Relaxed surfaces of TeS4Cd5 (I-4)

Miller indices refer to the conventional cell with roughly a = 9.5 Å, c = 6.0 Å. A slab's termination, or an adsorbate's site, needn't be the most stable one. Unless it was free, the lattice is the bulk crystal's, which may come from another functional.

A (210) slab (25 Cd, 20 S and 5 Te atoms), relaxed in r2SCAN+rVV10:
50
Lattice="5.9842 0 0 0 21.1156 0 0 0 23.1089" pbc="T T F"
Te 2.955 6.352 6.889
S 3.022 14.793 7.18
S 2.927 18.869 7.191
S 2.953 2.176 7.252
S 2.988 10.611 7.294
Cd 3.907 21.067 7.659
Cd 4.321 4.152 7.815
Cd 4.272 8.573 7.815
Cd 4.198 16.863 7.841
Cd 4.129 12.708 7.869
Cd 1.502 14.745 9.19
Cd 1.575 6.38 9.337
Te 0.102 0.005 9.37
Cd 1.618 10.551 9.401
S 0.117 12.619 9.401
S 0.119 16.869 9.442
Cd 1.731 18.847 9.412
Cd 1.731 2.281 9.456
S 0.134 4.272 9.523
S 0.115 8.482 9.499
S 3.06 6.275 11.458
Cd 4.469 8.404 11.479
S 3.09 10.559 11.52
Cd 4.727 12.536 11.532
Cd 4.469 0.042 11.63
Cd 4.592 4.223 11.554
Te 3.05 14.781 11.554
Cd 4.727 17.026 11.577
S 3.09 19.002 11.589
S 3.06 2.171 11.651
S 0.134 4.174 13.586
S 0.115 21.079 13.61
Cd 1.731 6.166 13.653
Te 0.102 8.442 13.739
Cd 1.731 10.715 13.697
S 0.119 12.693 13.666
S 0.117 16.943 13.708
Cd 1.618 19.011 13.708
Cd 1.575 2.066 13.772
Cd 1.502 14.817 13.919
Cd 4.129 16.854 15.24
Cd 4.321 4.294 15.294
Cd 4.198 12.699 15.268
Cd 4.272 20.989 15.294
Cd 3.907 8.495 15.45
S 2.988 18.951 15.815
S 2.953 6.27 15.857
S 2.927 10.693 15.918
S 3.022 14.769 15.928
Te 2.955 2.094 16.219

A (132) slab (25 Cd, 20 S and 5 Te atoms), relaxed in r2SCAN+rVV10 with the first 10 atoms held:
50
Lattice="7.3171 0 0 -2.4229 17.2522 0 0 0 23.1882" pbc="T T F"
Cd 1.147 4.345 11.417
S 6.077 3.508 11.593
S 1.178 6.886 11.637
Cd 3.625 7.565 11.585
Te 3.671 10.355 11.607
S -1.162 13.812 11.563
Cd 1.236 14.668 11.607
S 1.272 17.214 11.636
Cd -1.015 11.282 11.656
Cd 6.032 0.975 11.771
Te 1.111 7.03 7
S 3.691 10.404 7.228
S 3.485 0.059 7.262
S 5.946 3.566 7.258
S -1.22 13.759 7.322
Cd 5.621 1.177 7.694
Cd 0.88 4.414 7.803
Cd 3.5 8.038 7.911
Cd -1.49 11.389 7.93
Cd 0.869 14.943 7.911
Cd 2.41 11.249 9.22
Cd 4.899 4.311 9.427
Cd 4.872 14.45 9.404
Cd 2.629 0.897 9.493
S 2.488 3.454 9.451
Cd 0.053 7.764 9.499
S 2.416 13.781 9.501
Te 4.891 17.238 9.497
S 4.956 6.857 9.553
S 0.066 10.327 9.55
S 2.496 13.788 13.643
Te 2.467 3.431 13.701
S 4.934 6.908 13.69
Cd 4.927 14.628 13.69
S 4.889 17.204 13.725
Cd 2.446 0.641 13.794
Cd 5.087 4.375 13.808
Cd 0.011 7.795 13.754
S 0.054 10.346 13.752
Cd 2.421 11.258 13.99
Cd 5.821 1.143 15.347
Cd 3.321 7.975 15.268
Cd 1.077 14.904 15.348
Cd -1.582 11.304 15.368
Cd 0.807 4.69 15.492
S 3.688 0.037 15.904
S 1.112 7.084 15.91
S 6.022 3.517 15.982
S 3.577 10.316 16.01
Te -1.335 13.907 16.201

A (310) slab (40 Cd, 32 S and 8 Te atoms), relaxed in r2SCAN+rVV10 with the first 30 atoms held:
80
Lattice="11.9685 0 0 2.9921 14.931 0 0 0 26.3248" pbc="T T F"
Cd 4.338 12.29 11.215
Cd 10.322 12.29 11.215
S 3.002 10.146 11.438
S 8.986 10.146 11.438
Cd 4.638 8.199 11.63
Cd 10.623 8.199 11.63
Te 2.992 5.972 11.975
Te 8.976 5.972 11.975
Cd 4.638 3.746 12.32
Cd 10.623 3.746 12.32
S 3.002 1.798 12.512
S 8.986 1.798 12.512
Cd 7.33 14.586 12.734
Cd 13.314 14.586 12.734
S 5.974 12.482 13.162
S 11.958 12.482 13.162
Cd 7.48 10.452 13.468
Cd 13.465 10.452 13.468
S 5.974 8.422 13.773
S 11.958 8.422 13.773
Cd 1.346 6.317 14.201
Cd 7.33 6.317 14.201
S 5.994 4.174 14.424
S 11.979 4.174 14.424
Cd 1.646 2.227 14.616
Cd 7.63 2.227 14.616
Te 0 0 14.961
Te 5.984 0 14.961
Cd 4.638 12.704 15.306
Cd 10.623 12.704 15.306
S 9.121 9.673 7.141
S 2.827 5.234 7.653
S 8.938 5.351 7.656
Cd 9.927 7.602 7.937
S 2.815 1.171 8.306
S 8.861 1.271 8.354
Cd 4.436 6.717 8.478
Cd 10.031 3.397 8.647
Cd 4.008 3.242 8.661
Te 5.629 11.857 8.746
Te 11.617 11.978 8.652
Cd 7.801 10.16 9.097
Cd 7.054 14.125 9.135
Cd 13.072 14.214 9.177
S 12.003 7.779 9.526
S 6.137 7.885 9.593
Cd 1.329 5.635 9.72
Cd 7.471 5.659 9.654
Cd 13.121 10.04 9.764
S 5.976 3.603 10.148
S 11.991 3.528 10.195
Cd 1.51 1.468 10.434
Cd 7.465 1.509 10.42
S 2.975 14.401 10.82
S 8.935 14.406 10.766
S 3.067 10.66 15.451
S 8.996 10.712 15.495
Cd 4.483 8.566 15.893
Cd 10.447 8.664 15.875
S 9.013 6.535 16.121
S 2.98 6.451 16.163
Cd 4.562 4.409 16.5
Cd 10.423 4.441 16.464
S 3.214 2.213 16.644
Cd 9.813 0.171 16.719
S 8.892 2.473 16.824
Cd 13.248 11.038 17.108
Cd 7.172 10.987 17.177
S 5.85 13.031 17.466
S 11.845 13.016 17.493
Cd 7.621 14.774 17.508
Cd 1.54 3.345 17.826
Cd 7.166 6.629 17.788
Cd 13.09 6.819 17.787
Te 5.793 8.92 18.348
Cd 6.795 2.442 18.446
Te 11.747 9.081 18.351
S 5.866 4.713 18.603
S 11.837 4.776 18.597
S 6.154 0.339 19.298

A (121) slab (15 Cd, 12 S and 3 Te atoms), relaxed in r2SCAN+rVV10 with the first 10 atoms held:
30
Lattice="7.3171 0 0 -3.6464 10.5683 0 0 0 24.0502" pbc="T T F"
Cd 4.809 3.513 10.64
S 2.472 2.493 10.711
Cd -1.211 10.561 11.192
S 3.708 9.714 11.32
Cd 3.855 7.254 11.917
Te 1.224 6.335 12.055
Cd 1.178 3.597 12.591
S 6.048 2.943 12.778
Cd 6.017 0.409 13.07
S -0.016 10.192 13.41
S 3.408 8.829 7.125
S 1.064 5.471 7.672
Cd -1.782 9.143 8.012
Cd 3.143 6.581 8.228
Te 5.819 2.291 8.257
Cd 0.941 3.325 8.933
Cd 2.517 10.282 9.108
S 0.103 9.251 9.397
Cd -0.013 6.638 9.627
S 4.856 5.999 9.916
S 4.964 6.631 14.069
Cd -0.079 7.748 14.238
S 2.474 3.441 14.76
Cd 2.098 0.995 14.878
Cd 4.955 4.095 14.882
Cd 3.356 7.963 15.427
Te 7.015 0.115 15.733
Cd 0.727 4.756 16.198
S 1.188 7.182 16.29
S -1.221 3.617 16.936
